Relaxed structures: F-43m AlAs(110) on I4/m Ba2CaWO6(112)

2 cells of AlAs(110) on 1 of Ba2CaWO6(112), with [001] along [11-1]; the film is strained by +4.6% and +4.5% in the plane and −2.2% along its normal. The learned potential PET-MAD placed the film on the substrate, for up to three pairs of terminations. DFT then relaxed up to 6 Å on each side of the interface, with the rest of the substrate held and the rest of the film rigid, and the same atoms of each slab alone.

The interface (18 Al, 18 As, 14 Ba, 7 Ca, 42 O and 7 W atoms), relaxed in r2SCAN+rVV10:
106
Lattice="5.9258 0 0 0 8.3789 0 0 0 51.2" pbc="T T F"
O 4.606 4.196 6.938
O 2.257 8.37 6.89
Ca 0.295 8.373 7.819
Ba 3.056 2.011 7.917
Ba 3.057 6.352 7.924
O 0.136 2.302 8.071
O 0.151 6.066 8.09
W 5.855 4.183 8.239
O 1.758 4.173 8.851
O 4.311 8.374 9.546
O 1.525 0.033 9.71
O 4.895 4.179 9.758
Ca 2.935 4.186 10.937
O 2.953 6.454 10.93
W 2.965 8.373 10.922
O 3.018 1.917 10.986
Ba 5.922 1.959 11.054
Ba 0.003 6.404 11.055
O 1.609 0 12.328
O 4.326 8.325 12.328
O 1.363 4.189 12.574
O 4.572 4.244 12.574
Ca 0.004 0 13.932
Ba 2.967 2.095 13.932
O 5.892 2.269 13.894
W 0.004 4.189 13.932
Ba 2.967 6.284 13.932
O 0.042 6.11 13.971
O 1.362 4.135 15.291
O 4.571 4.189 15.291
O 4.325 0 15.537
O 1.608 0.054 15.537
W 2.966 0 16.895
O 3.004 1.921 16.934
Ba 0.003 2.095 16.895
Ca 2.966 4.189 16.895
Ba 0.003 6.284 16.895
O 2.928 6.458 16.857
O 1.607 0 18.254
O 4.324 8.325 18.254
O 1.361 4.189 18.5
O 4.57 4.244 18.5
O 5.89 2.269 19.82
Ca 0.002 0 19.858
Ba 2.965 2.095 19.858
W 0.002 4.189 19.858
O 0.04 6.11 19.897
Ba 2.965 6.284 19.858
O 1.36 4.135 21.216
O 4.569 4.189 21.217
O 4.323 0 21.463
O 1.606 0.054 21.463
Ba 0 1.946 22.75
O 2.981 1.931 22.844
Ca 2.999 4.196 22.801
Ba 0.003 6.46 22.758
O 2.927 6.466 22.801
W 2.971 0.011 22.874
O 1.016 4.2 23.94
O 1.611 0.009 24.228
O 4.348 8.364 24.172
O 4.183 4.205 24.818
W 0.068 4.199 25.447
O 5.761 2.342 25.594
O 5.769 6.054 25.601
Ba 2.913 2.023 25.748
Ba 2.909 6.374 25.749
Ca 5.699 0.007 26.356
O 1.516 4.195 26.677
O 3.588 0.008 27.168
As 1.031 1.855 28.591
Al 1.835 4.196 28.552
As 1.032 6.538 28.592
Al 2.702 0.008 28.708
As 3.965 4.196 30.198
Al 5.449 2.085 30.491
Al 5.449 6.307 30.491
As 4.101 0.007 30.65
Al 2.538 4.197 32.347
As 1.057 2.142 32.436
As 1.056 6.251 32.436
Al 2.438 0.007 32.459
As 4.013 0.007 34.378
Al 5.452 2.102 34.378
As 4.013 4.197 34.378
Al 5.452 6.292 34.378
Al 2.489 0.007 36.338
As 1.05 2.102 36.338
Al 2.489 4.197 36.338
As 1.05 6.291 36.338
As 4.013 0.007 38.298
Al 5.452 2.102 38.298
As 4.013 4.197 38.298
Al 5.452 6.292 38.298
Al 2.482 0.01 40.248
Al 2.482 4.199 40.248
As 1.028 2.105 40.265
As 1.028 6.294 40.265
As 4.029 0.005 42.227
As 4.029 4.194 42.227
Al 5.46 2.099 42.286
Al 5.46 6.288 42.286
Al 2.066 0.007 43.681
Al 2.066 4.196 43.681
As 0.925 2.097 44.318
As 0.925 6.287 44.318

The strained slab of F-43m AlAs(110) alone (18 Al and 18 As atoms), relaxed in r2SCAN+rVV10:
36
Lattice="5.9258 0 0 0 8.3789 0 0 0 30.24" pbc="T T F"
As 1.009 2.098 7.143
As 1.01 6.286 7.145
Al 2.147 0.007 7.782
Al 2.147 4.196 7.782
As 4.109 0.005 9.236
Al 5.536 2.099 9.169
As 4.107 4.194 9.238
Al 5.536 6.288 9.169
Al 2.555 0.009 11.209
As 1.101 2.104 11.188
Al 2.554 4.199 11.21
As 1.104 6.292 11.189
As 4.087 0.006 13.156
Al 5.526 2.101 13.157
As 4.087 4.196 13.156
Al 5.526 6.291 13.157
Al 2.563 0.007 15.117
As 1.124 2.101 15.116
Al 2.563 4.196 15.117
As 1.124 6.291 15.116
As 4.087 0.006 17.076
Al 5.526 2.101 17.077
As 4.087 4.196 17.076
Al 5.526 6.291 17.077
Al 2.556 0.009 19.026
As 1.102 2.104 19.044
Al 2.556 4.199 19.026
As 1.102 6.293 19.044
As 4.103 0.004 21.006
As 4.103 4.193 21.006
Al 5.534 2.098 21.065
Al 5.534 6.288 21.065
Al 2.139 0.006 22.46
Al 2.139 4.196 22.46
As 0.999 2.097 23.097
As 0.999 6.286 23.097

The interface (18 Al, 18 As, 14 Ba, 7 Ca, 42 O and 7 W atoms), relaxed in r2SCAN+rVV10:
106
Lattice="5.9258 0 0 0 8.3789 0 0 0 51.2" pbc="T T F"
O 1.465 4.168 6.688
O 4.47 4.214 6.687
W 0.003 4.184 7.75
O 5.894 2.238 7.94
Ba 2.973 2.39 8.036
Ba 2.961 5.981 8.034
O 0.042 6.133 7.955
Ca 0.005 8.377 8.019
O 1.362 4.155 9.325
O 4.578 4.201 9.323
O 1.643 0.049 9.428
O 4.29 8.356 9.428
Ba 0.008 2.188 10.807
Ba 0.006 6.189 10.81
O 2.92 6.461 10.825
O 3.009 1.911 10.878
Ca 2.969 4.187 10.898
W 2.968 8.374 10.858
O 1.609 0 12.204
O 4.326 8.325 12.204
O 1.363 4.189 12.451
O 4.572 4.244 12.451
Ca 0.004 0 13.809
Ba 2.967 2.095 13.809
O 5.892 2.269 13.771
W 0.004 4.189 13.809
O 0.042 6.11 13.847
Ba 2.967 6.284 13.809
O 1.362 4.135 15.167
O 4.571 4.189 15.167
O 4.325 0 15.414
O 1.608 0.054 15.414
O 2.928 6.458 16.734
W 2.966 0 16.772
O 3.004 1.921 16.81
Ba 0.003 2.095 16.772
Ca 2.966 4.189 16.772
Ba 0.003 6.284 16.772
O 1.607 0 18.13
O 4.324 8.325 18.13
O 1.361 4.189 18.376
O 4.57 4.244 18.377
Ca 0.002 0 19.735
Ba 2.965 2.095 19.735
O 5.89 2.269 19.697
W 0.002 4.189 19.735
Ba 2.965 6.284 19.735
O 0.04 6.11 19.773
O 1.36 4.135 21.093
O 4.569 4.189 21.093
O 4.323 0 21.339
O 1.606 0.054 21.339
Ca 2.958 4.196 22.641
O 2.927 6.474 22.644
W 2.968 0.011 22.687
O 2.988 1.921 22.684
Ba 5.916 2.145 22.714
Ba 5.915 6.246 22.717
O 1.635 0.012 24.121
O 1.248 4.194 24.122
O 4.315 8.361 24.109
O 4.477 4.212 24.286
Ba 3.006 2.292 25.463
O 5.858 2.27 25.526
Ba 3 6.108 25.46
O 5.88 6.126 25.534
Ca 0.045 0.008 25.671
W 0.059 4.199 25.677
O 1.525 4.193 26.699
O 4.595 4.202 27.024
As 2.644 2.02 28.687
Al 3.967 4.204 28.669
As 2.645 6.389 28.683
Al 3.767 0.015 29.382
Al 1.176 2.151 30.638
As 5.64 4.207 30.555
Al 1.177 6.262 30.636
As 5.754 0.016 30.725
As 2.699 2.13 32.614
Al 4.168 4.208 32.583
As 2.698 6.287 32.614
Al 4.122 0.018 32.654
As 5.672 0.019 34.575
Al 1.185 2.114 34.576
As 5.672 4.208 34.575
Al 1.185 6.303 34.576
Al 4.148 0.019 36.536
As 2.71 2.114 36.536
Al 4.148 4.209 36.536
As 2.71 6.303 36.536
As 5.672 0.019 38.495
Al 1.185 2.114 38.496
As 5.672 4.208 38.495
Al 1.185 6.303 38.496
Al 4.141 0.022 40.446
Al 4.141 4.211 40.446
As 2.687 2.116 40.463
As 2.687 6.306 40.463
As 5.688 0.017 42.425
As 5.688 4.206 42.425
Al 1.193 2.111 42.484
Al 1.193 6.3 42.484
Al 3.725 0.019 43.879
Al 3.725 4.208 43.879
As 2.584 2.109 44.516
As 2.584 6.299 44.516
